Relaxed surfaces of TaMo5Te8H (P31)

Miller indices refer to the conventional cell with roughly a = 10.4 Å, c = 11.9 Å. A slab's termination, or an adsorbate's site, needn't be the most stable one. Unless it was free, the lattice is the bulk crystal's, which may come from another functional.

A (10-11) slab (6 H, 30 Mo, 6 Ta and 48 Te atoms), relaxed in r2SCAN with the first 45 atoms held:
90
Lattice="10.4106 0 0 5.2053 14.9847 0 0 0 27.6217" pbc="T T F"
Te 5.173 1.916 6.199
Te 10.471 6.918 6.167
Te 5.243 11.877 6.165
Te 8.592 13.499 6.792
Te 8.603 3.423 6.879
Te 3.478 8.442 6.856
Ta 8.058 6.069 7.071
Mo 13.239 11.083 7.141
Mo 2.757 1.117 7.191
Te 2.063 3.748 7.228
Te 12.52 13.708 7.162
Te 7.249 8.709 7.273
Te 0.241 0.484 8.03
Te 5.488 5.456 8.043
Te 10.648 10.478 7.994
Mo 5.07 10.198 8.336
Ta 5.109 0.04 8.353
Mo 10.257 5.146 8.377
Mo 14.776 12.832 8.583
Mo 4.337 2.889 8.666
Mo 9.647 7.859 8.667
H 8.673 6.16 8.935
H 3.522 1.129 8.964
H 13.855 11.111 8.982
Mo 7.809 4.436 9.337
Ta 12.893 9.364 9.27
Mo 7.759 14.429 9.29
Mo 1.88 2.121 9.549
Mo 12.295 12.202 9.527
Mo 7.129 7.161 9.605
Te 6.671 1.851 9.75
Te 11.916 6.751 9.807
Te 6.699 11.823 9.782
Te 4.875 8.583 10.645
Te 10.055 3.544 10.691
Te 10.047 13.519 10.708
Mo 4.108 1.232 10.834
Mo 9.38 6.194 10.782
Mo 4.163 11.267 10.786
Te 3.428 3.875 11.013
Te 8.697 8.849 11.041
Te 13.901 13.888 10.983
Te 1.579 0.351 11.674
Te 6.848 5.368 11.72
Te 12.099 10.362 11.713
Te 5.354 1.517 13.423
Te 10.53 6.464 13.419
Te 5.286 11.502 13.429
Te 3.408 8 14.093
Te 8.636 12.953 14.142
Ta 2.82 0.666 14.173
Te 8.726 2.964 14.151
Mo 8.01 5.644 14.291
Mo 13.13 10.672 14.309
Te 7.291 8.265 14.413
Te 2.045 3.308 14.512
Te 12.457 13.315 14.465
Te 0.25 0.032 15.328
Te 5.391 5.073 15.269
Te 10.619 10.029 15.295
Ta 5.086 9.638 15.536
Mo 10.258 4.752 15.588
Mo 10.243 14.706 15.583
Mo 9.551 7.405 15.819
Mo 14.717 12.442 15.831
Mo 4.38 2.449 15.876
H 3.431 0.724 16.088
H 8.607 5.657 16.147
H 13.878 10.679 16.11
Ta 7.589 3.942 16.471
Mo 12.904 9.022 16.507
Mo 7.746 14.003 16.519
Mo 1.891 1.724 16.811
Mo 7.093 6.761 16.758
Mo 12.277 11.681 16.751
Te 6.649 1.334 17.138
Te 11.873 6.408 17.114
Te 6.648 11.401 17.077
Mo 4.11 0.733 17.936
Te 10.038 3.12 17.889
Mo 9.337 5.802 17.934
Te 4.84 8.117 17.915
Te 10.016 13.078 17.9
Mo 4.09 10.78 17.951
Te 8.729 8.397 18.249
Te 3.509 3.345 18.314
Te 13.868 13.379 18.255
Te 12.098 9.994 18.939
Te 6.956 4.973 18.962
Te 6.912 14.961 18.952

A (10-11) slab with C added as an adsorbate (1 C, 6 H, 30 Mo, 6 Ta and 48 Te atoms), relaxed in r2SCAN with the first 45 atoms held:
91
Lattice="10.4106 0 0 5.2053 14.9847 0 0 0 27.6217" pbc="T T F"
Te 6.986 4.971 6.168
Te 12.129 9.978 6.177
Te 6.957 14.963 6.156
Te 3.55 3.342 6.812
Te 8.755 8.406 6.883
Te 13.905 13.373 6.86
Mo 4.154 0.731 7.184
Te 10.079 3.137 7.249
Mo 9.361 5.812 7.191
Te 4.86 8.102 7.206
Mo 4.118 10.77 7.158
Te 10.054 13.079 7.212
Te 6.686 1.328 8.017
Te 11.896 6.402 8.042
Te 6.674 11.392 8.057
Mo 1.925 1.722 8.302
Mo 7.114 6.765 8.37
Mo 12.307 11.675 8.357
Mo 12.929 9.013 8.614
Mo 7.777 13.989 8.588
Ta 7.639 3.94 8.66
H 3.462 0.712 9.014
H 8.64 5.663 8.971
H 13.91 10.671 8.992
Mo 4.4 2.438 9.256
Mo 9.567 7.415 9.315
Mo 4.33 12.435 9.285
Mo 10.266 14.689 9.543
Mo 10.274 4.754 9.566
Ta 5.107 9.62 9.575
Te 0.269 0.036 9.76
Te 5.417 5.066 9.823
Te 10.638 10.051 9.808
Te 2.051 3.279 10.636
Te 7.327 8.292 10.729
Te 12.479 13.298 10.667
Mo 8.002 5.657 10.807
Mo 13.152 10.651 10.783
Ta 2.826 0.639 10.906
Te 8.737 2.98 11.029
Te 8.65 12.933 10.98
Te 3.435 8.002 11.064
Te 5.357 1.501 11.72
Te 10.539 6.494 11.716
Te 5.267 11.489 11.703
Te 6.876 5.373 13.425
Te 12.094 10.405 13.435
Te 1.611 0.327 13.458
Te 3.472 3.869 14.106
Te 8.758 8.849 14.102
Te 13.922 13.873 14.162
Mo 4.123 1.224 14.262
Mo 9.426 6.188 14.323
Mo 4.191 11.245 14.347
Te 10.094 3.533 14.446
Te 10.082 13.516 14.446
Te 4.921 8.573 14.521
Te 11.968 6.796 15.286
Te 6.73 11.827 15.3
Te 6.693 1.843 15.354
Mo 7.184 7.141 15.526
Mo 1.905 2.121 15.571
Mo 12.325 12.183 15.596
Mo 7.857 4.428 15.791
Ta 12.979 9.426 15.845
Mo 7.778 14.421 15.848
H 3.546 1.124 16.139
H 8.733 6.15 16.181
H 13.933 11.135 16.162
Mo 4.361 2.873 16.46
Mo 9.68 7.856 16.464
Mo 14.811 12.85 16.525
Mo 10.317 5.159 16.734
Ta 5.124 0.044 16.772
Mo 5.198 10.152 16.804
Te 0.268 0.483 17.105
Te 5.527 5.458 17.092
Te 10.654 10.507 17.121
Mo 2.789 1.135 17.923
Te 2.11 3.759 17.886
Te 7.406 8.742 17.882
Ta 8.089 6.057 18.032
Mo 13.135 11.126 18.027
Te 12.569 13.772 17.964
Te 8.669 3.427 18.255
Te 3.412 8.335 18.393
Te 8.629 13.511 18.358
C 4.373 10.197 18.619
Te 5.216 1.903 18.929
Te 10.508 6.883 18.978
Te 5.393 11.997 19.036

A (10-11) slab with C added as an adsorbate (1 C, 6 H, 30 Mo, 6 Ta and 48 Te atoms), relaxed in r2SCAN with the first 45 atoms held:
91
Lattice="10.4106 0 0 5.2053 14.9847 0 0 0 27.6217" pbc="T T F"
Te 6.986 4.971 6.168
Te 12.129 9.978 6.177
Te 6.957 14.963 6.156
Te 3.55 3.342 6.812
Te 8.755 8.406 6.883
Te 13.905 13.373 6.86
Mo 4.154 0.731 7.184
Te 10.079 3.137 7.249
Mo 9.361 5.812 7.191
Te 4.86 8.102 7.206
Mo 4.118 10.77 7.158
Te 10.054 13.079 7.212
Te 6.686 1.328 8.017
Te 11.896 6.402 8.042
Te 6.674 11.392 8.057
Mo 1.925 1.722 8.302
Mo 7.114 6.765 8.37
Mo 12.307 11.675 8.357
Mo 12.929 9.013 8.614
Mo 7.777 13.989 8.588
Ta 7.639 3.94 8.66
H 3.462 0.712 9.014
H 8.64 5.663 8.971
H 13.91 10.671 8.992
Mo 4.4 2.438 9.256
Mo 9.567 7.415 9.315
Mo 4.33 12.435 9.285
Mo 10.266 14.689 9.543
Mo 10.274 4.754 9.566
Ta 5.107 9.62 9.575
Te 0.269 0.036 9.76
Te 5.417 5.066 9.823
Te 10.638 10.051 9.808
Te 2.051 3.279 10.636
Te 7.327 8.292 10.729
Te 12.479 13.298 10.667
Mo 8.002 5.657 10.807
Mo 13.152 10.651 10.783
Ta 2.826 0.639 10.906
Te 8.737 2.98 11.029
Te 8.65 12.933 10.98
Te 3.435 8.002 11.064
Te 5.357 1.501 11.72
Te 10.539 6.494 11.716
Te 5.267 11.489 11.703
Te 6.859 5.393 13.422
Te 12.128 10.393 13.442
Te 1.638 0.374 13.475
Te 3.504 3.873 14.099
Te 8.724 8.884 14.107
Te 13.945 13.908 14.153
Mo 4.179 1.242 14.289
Mo 9.407 6.204 14.316
Mo 4.214 11.292 14.346
Te 10.085 3.549 14.451
Te 4.914 8.604 14.509
Te 10.067 13.522 14.467
Te 6.728 1.883 15.274
Te 11.948 6.792 15.286
Te 6.746 11.87 15.317
Mo 7.167 7.176 15.524
Mo 1.927 2.161 15.563
Mo 12.355 12.22 15.613
Mo 7.842 4.458 15.788
Ta 12.959 9.396 15.87
Mo 7.819 14.464 15.855
H 3.575 1.166 16.127
H 8.715 6.18 16.174
H 13.918 11.147 16.156
Mo 4.384 2.906 16.475
Mo 9.684 7.873 16.451
Mo 14.832 12.88 16.551
Mo 10.296 5.174 16.727
Ta 5.22 0.142 16.77
Mo 5.119 10.241 16.805
Te 0.262 0.539 17.059
Te 5.511 5.481 17.079
Te 10.69 10.508 17.146
Te 2.109 3.825 17.873
Te 7.294 8.738 17.856
Mo 2.713 1.175 17.988
Ta 8.089 6.1 18.039
Mo 13.271 11.134 17.982
Te 12.642 13.783 17.967
Te 8.65 3.457 18.26
Te 3.517 8.497 18.3
Te 8.483 13.413 18.419
C 4.369 0.237 18.611
Te 5.273 2.11 19.039
Te 10.507 6.925 18.954
Te 5.269 11.908 18.995

A (10-11) slab with C added as an adsorbate (1 C, 6 H, 30 Mo, 6 Ta and 48 Te atoms), relaxed in r2SCAN with the first 45 atoms held:
91
Lattice="10.4106 0 0 5.2053 14.9847 0 0 0 27.6217" pbc="T T F"
Te 5.173 1.916 6.199
Te 10.471 6.918 6.167
Te 5.243 11.877 6.165
Te 8.592 13.499 6.792
Te 8.603 3.423 6.879
Te 3.478 8.442 6.856
Ta 8.058 6.069 7.071
Mo 13.239 11.083 7.141
Mo 2.757 1.117 7.191
Te 2.063 3.748 7.228
Te 12.52 13.708 7.162
Te 7.249 8.709 7.273
Te 0.241 0.484 8.03
Te 5.488 5.456 8.043
Te 10.648 10.478 7.994
Mo 5.07 10.198 8.336
Ta 5.109 0.04 8.353
Mo 10.257 5.146 8.377
Mo 14.776 12.832 8.583
Mo 4.337 2.889 8.666
Mo 9.647 7.859 8.667
H 8.673 6.16 8.935
H 3.522 1.129 8.964
H 13.855 11.111 8.982
Mo 7.809 4.436 9.337
Ta 12.893 9.364 9.27
Mo 7.759 14.429 9.29
Mo 1.88 2.121 9.549
Mo 12.295 12.202 9.527
Mo 7.129 7.161 9.605
Te 6.671 1.851 9.75
Te 11.916 6.751 9.807
Te 6.699 11.823 9.782
Te 4.875 8.583 10.645
Te 10.055 3.544 10.691
Te 10.047 13.519 10.708
Mo 4.108 1.232 10.834
Mo 9.38 6.194 10.782
Mo 4.163 11.267 10.786
Te 3.428 3.875 11.013
Te 8.697 8.849 11.041
Te 13.901 13.888 10.983
Te 1.579 0.351 11.674
Te 6.848 5.368 11.72
Te 12.099 10.362 11.713
Te 10.535 6.563 13.328
Te 5.336 1.446 13.435
Te 5.338 11.483 13.427
Te 8.688 2.92 14.065
Te 3.471 7.947 14.08
Te 8.664 12.916 14.139
Ta 2.796 0.603 14.21
Mo 8.055 5.614 14.293
Mo 13.182 10.632 14.308
Te 7.369 8.233 14.442
Te 12.516 13.276 14.488
Te 2.096 3.248 14.591
Te 5.514 4.966 15.293
Te 10.683 9.998 15.298
Te 0.29 0.014 15.42
Mo 10.317 4.745 15.453
Ta 5.121 9.602 15.506
Mo 10.281 14.629 15.603
Mo 9.606 7.387 15.786
Mo 4.354 12.397 15.838
Mo 4.416 2.372 15.909
H 3.487 0.646 16.097
H 8.639 5.674 16.076
H 13.928 10.629 16.106
Ta 7.723 3.809 16.522
Mo 12.961 8.966 16.503
Mo 7.815 13.928 16.577
Mo 7.175 6.633 16.799
Mo 12.341 11.623 16.768
Mo 1.972 1.605 16.951
Te 6.721 1.246 17.135
C 9.768 3.903 17.118
Te 11.923 6.372 17.076
Te 6.717 11.326 17.057
Te 4.894 8.048 17.893
Mo 4.166 10.706 17.945
Te 10.094 12.999 17.919
Mo 4.214 0.655 17.975
Mo 9.365 5.753 17.989
Te 8.798 8.387 18.193
Te 13.935 13.3 18.285
Te 3.637 3.273 18.367
Te 10.296 2.58 18.615
Te 7.018 4.886 19.016
Te 12.185 9.924 18.952
Te 7.075 14.803 19.073

A (10-11) slab with C added as an adsorbate (1 C, 6 H, 30 Mo, 6 Ta and 48 Te atoms), relaxed in r2SCAN with the first 45 atoms held:
91
Lattice="10.4106 0 0 5.2053 14.9847 0 0 0 27.6217" pbc="T T F"
Te 6.986 4.971 6.168
Te 12.129 9.978 6.177
Te 6.957 14.963 6.156
Te 3.55 3.342 6.812
Te 8.755 8.406 6.883
Te 13.905 13.373 6.86
Mo 4.154 0.731 7.184
Te 10.079 3.137 7.249
Mo 9.361 5.812 7.191
Te 4.86 8.102 7.206
Mo 4.118 10.77 7.158
Te 10.054 13.079 7.212
Te 6.686 1.328 8.017
Te 11.896 6.402 8.042
Te 6.674 11.392 8.057
Mo 1.925 1.722 8.302
Mo 7.114 6.765 8.37
Mo 12.307 11.675 8.357
Mo 12.929 9.013 8.614
Mo 7.777 13.989 8.588
Ta 7.639 3.94 8.66
H 3.462 0.712 9.014
H 8.64 5.663 8.971
H 13.91 10.671 8.992
Mo 4.4 2.438 9.256
Mo 9.567 7.415 9.315
Mo 4.33 12.435 9.285
Mo 10.266 14.689 9.543
Mo 10.274 4.754 9.566
Ta 5.107 9.62 9.575
Te 0.269 0.036 9.76
Te 5.417 5.066 9.823
Te 10.638 10.051 9.808
Te 2.051 3.279 10.636
Te 7.327 8.292 10.729
Te 12.479 13.298 10.667
Mo 8.002 5.657 10.807
Mo 13.152 10.651 10.783
Ta 2.826 0.639 10.906
Te 8.737 2.98 11.029
Te 8.65 12.933 10.98
Te 3.435 8.002 11.064
Te 5.357 1.501 11.72
Te 10.539 6.494 11.716
Te 5.267 11.489 11.703
Te 6.802 5.376 13.421
Te 12.086 10.345 13.366
Te 1.612 0.408 13.453
Te 13.872 13.951 14.012
Te 3.469 3.914 14.115
Te 8.601 8.885 14.077
Mo 4.154 1.283 14.288
Mo 9.332 6.223 14.328
Mo 4.129 11.334 14.331
Te 9.936 13.574 14.372
Te 10.037 3.577 14.492
Te 4.797 8.654 14.608
Te 11.861 6.851 15.315
Te 6.715 1.818 15.446
Te 6.604 11.957 15.362
Mo 7.067 7.171 15.506
Mo 12.182 12.332 15.453
Mo 1.914 2.172 15.563
Mo 7.778 4.463 15.812
Mo 7.768 14.483 15.85
Ta 12.799 9.476 15.885
H 13.735 11.234 16.078
H 3.636 1.096 16.161
H 8.634 6.207 16.183
Mo 9.57 7.926 16.446
Mo 4.367 2.889 16.468
Mo 14.65 13.009 16.483
Mo 10.227 5.225 16.757
Mo 4.91 10.412 16.837
Ta 10.488 14.847 16.819
Te 0.232 0.579 17.056
Te 5.437 5.487 17.083
Te 10.522 10.578 17.053
C 12.32 13.363 17.108
Te 7.136 8.784 17.81
Mo 2.756 1.151 17.902
Te 2.071 3.803 17.874
Mo 13.092 11.437 17.944
Ta 7.999 6.164 18.048
Te 8.602 3.529 18.302
Te 3.286 8.767 18.391
Te 8.607 13.549 18.362
Te 5.124 1.918 18.932
Te 12.399 14.251 18.946
Te 10.408 7.004 18.96
Te 5.087 12.153 18.953

A (10-11) slab with O added as an adsorbate (6 H, 30 Mo, 1 O, 6 Ta and 48 Te atoms), relaxed in r2SCAN with the first 45 atoms held:
91
Lattice="10.4106 0 0 5.2053 14.9847 0 0 0 27.6217" pbc="T T F"
Te 6.986 4.971 6.168
Te 12.129 9.978 6.177
Te 6.957 14.963 6.156
Te 3.55 3.342 6.812
Te 8.755 8.406 6.883
Te 13.905 13.373 6.86
Mo 4.154 0.731 7.184
Te 10.079 3.137 7.249
Mo 9.361 5.812 7.191
Te 4.86 8.102 7.206
Mo 4.118 10.77 7.158
Te 10.054 13.079 7.212
Te 6.686 1.328 8.017
Te 11.896 6.402 8.042
Te 6.674 11.392 8.057
Mo 1.925 1.722 8.302
Mo 7.114 6.765 8.37
Mo 12.307 11.675 8.357
Mo 12.929 9.013 8.614
Mo 7.777 13.989 8.588
Ta 7.639 3.94 8.66
H 3.462 0.712 9.014
H 8.64 5.663 8.971
H 13.91 10.671 8.992
Mo 4.4 2.438 9.256
Mo 9.567 7.415 9.315
Mo 4.33 12.435 9.285
Mo 10.266 14.689 9.543
Mo 10.274 4.754 9.566
Ta 5.107 9.62 9.575
Te 0.269 0.036 9.76
Te 5.417 5.066 9.823
Te 10.638 10.051 9.808
Te 2.051 3.279 10.636
Te 7.327 8.292 10.729
Te 12.479 13.298 10.667
Mo 8.002 5.657 10.807
Mo 13.152 10.651 10.783
Ta 2.826 0.639 10.906
Te 8.737 2.98 11.029
Te 8.65 12.933 10.98
Te 3.435 8.002 11.064
Te 5.357 1.501 11.72
Te 10.539 6.494 11.716
Te 5.267 11.489 11.703
Te 6.853 5.4 13.394
Te 12.137 10.356 13.437
Te 1.598 0.347 13.46
Te 3.451 3.923 14.122
Te 8.737 8.873 14.083
Te 13.916 13.876 14.156
Mo 4.115 1.264 14.27
Mo 9.397 6.213 14.293
Mo 4.2 11.269 14.344
Te 10.07 3.561 14.436
Te 4.913 8.57 14.528
Te 10.08 13.55 14.46
Te 6.678 1.906 15.344
Te 11.915 6.777 15.255
Te 6.729 11.834 15.369
Mo 7.17 7.162 15.542
Mo 1.894 2.149 15.556
Mo 12.323 12.205 15.616
Mo 7.828 4.486 15.787
Mo 7.781 14.457 15.847
Ta 12.915 9.364 15.888
H 3.536 1.164 16.149
H 8.703 6.176 16.166
H 13.883 11.116 16.151
Mo 4.359 2.916 16.467
Mo 9.618 7.864 16.462
Mo 14.804 12.835 16.561
Mo 10.248 5.198 16.728
Ta 5.127 0.086 16.789
Mo 5.081 10.189 16.812
Te 0.249 0.514 17.084
Te 5.537 5.501 17.061
Te 10.668 10.491 17.145
Mo 2.763 1.172 17.921
Te 2.084 3.814 17.856
Te 7.348 8.723 17.865
Mo 13.25 11.107 17.986
Te 12.552 13.738 17.972
Te 8.638 3.494 18.219
Te 3.485 8.455 18.302
Te 8.611 13.56 18.356
Ta 7.755 6.057 18.77
Te 5.175 1.958 18.939
Te 10.407 6.888 18.93
Te 5.267 11.869 18.974
O 7.169 5.968 20.38

A (10-11) slab (6 H, 30 Mo, 6 Ta and 48 Te atoms), relaxed in r2SCAN with the first 45 atoms held:
90
Lattice="10.4106 0 0 5.2053 14.9847 0 0 0 27.6217" pbc="T T F"
Te 6.986 4.971 6.168
Te 12.129 9.978 6.177
Te 6.957 14.963 6.156
Te 3.55 3.342 6.812
Te 8.755 8.406 6.883
Te 13.905 13.373 6.86
Mo 4.154 0.731 7.184
Te 10.079 3.137 7.249
Mo 9.361 5.812 7.191
Te 4.86 8.102 7.206
Mo 4.118 10.77 7.158
Te 10.054 13.079 7.212
Te 6.686 1.328 8.017
Te 11.896 6.402 8.042
Te 6.674 11.392 8.057
Mo 1.925 1.722 8.302
Mo 7.114 6.765 8.37
Mo 12.307 11.675 8.357
Mo 12.929 9.013 8.614
Mo 7.777 13.989 8.588
Ta 7.639 3.94 8.66
H 3.462 0.712 9.014
H 8.64 5.663 8.971
H 13.91 10.671 8.992
Mo 4.4 2.438 9.256
Mo 9.567 7.415 9.315
Mo 4.33 12.435 9.285
Mo 10.266 14.689 9.543
Mo 10.274 4.754 9.566
Ta 5.107 9.62 9.575
Te 0.269 0.036 9.76
Te 5.417 5.066 9.823
Te 10.638 10.051 9.808
Te 2.051 3.279 10.636
Te 7.327 8.292 10.729
Te 12.479 13.298 10.667
Mo 8.002 5.657 10.807
Mo 13.152 10.651 10.783
Ta 2.826 0.639 10.906
Te 8.737 2.98 11.029
Te 8.65 12.933 10.98
Te 3.435 8.002 11.064
Te 5.357 1.501 11.72
Te 10.539 6.494 11.716
Te 5.267 11.489 11.703
Te 6.831 5.389 13.418
Te 12.106 10.392 13.43
Te 1.6 0.357 13.457
Te 3.465 3.897 14.09
Te 8.694 8.881 14.098
Te 13.903 13.897 14.14
Mo 4.122 1.25 14.258
Mo 9.381 6.203 14.303
Mo 4.184 11.286 14.332
Te 10.065 3.543 14.443
Te 10.064 13.535 14.448
Te 4.885 8.591 14.509
Te 6.69 1.867 15.333
Te 11.928 6.789 15.269
Te 6.721 11.861 15.32
Mo 7.142 7.175 15.517
Mo 1.906 2.149 15.564
Mo 12.314 12.223 15.613
Mo 7.821 4.454 15.782
Mo 7.777 14.459 15.843
Ta 12.905 9.393 15.862
H 3.552 1.156 16.142
H 13.883 11.136 16.141
H 8.701 6.176 16.162
Mo 4.37 2.913 16.439
Mo 9.673 7.875 16.439
Mo 14.8 12.86 16.537
Mo 10.285 5.167 16.718
Ta 5.138 0.074 16.774
Mo 5.1 10.231 16.786
Te 0.268 0.516 17.1
Te 5.515 5.476 17.094
Te 10.672 10.497 17.157
Te 7.281 8.733 17.844
Mo 2.787 1.159 17.922
Te 2.1 3.792 17.873
Ta 8.093 6.093 18.037
Mo 13.271 11.112 17.985
Te 12.552 13.741 17.971
Te 8.638 3.448 18.234
Te 3.51 8.47 18.269
Te 8.618 13.541 18.34
Te 5.209 1.955 18.91
Te 10.51 6.933 18.934
Te 5.279 11.909 18.953
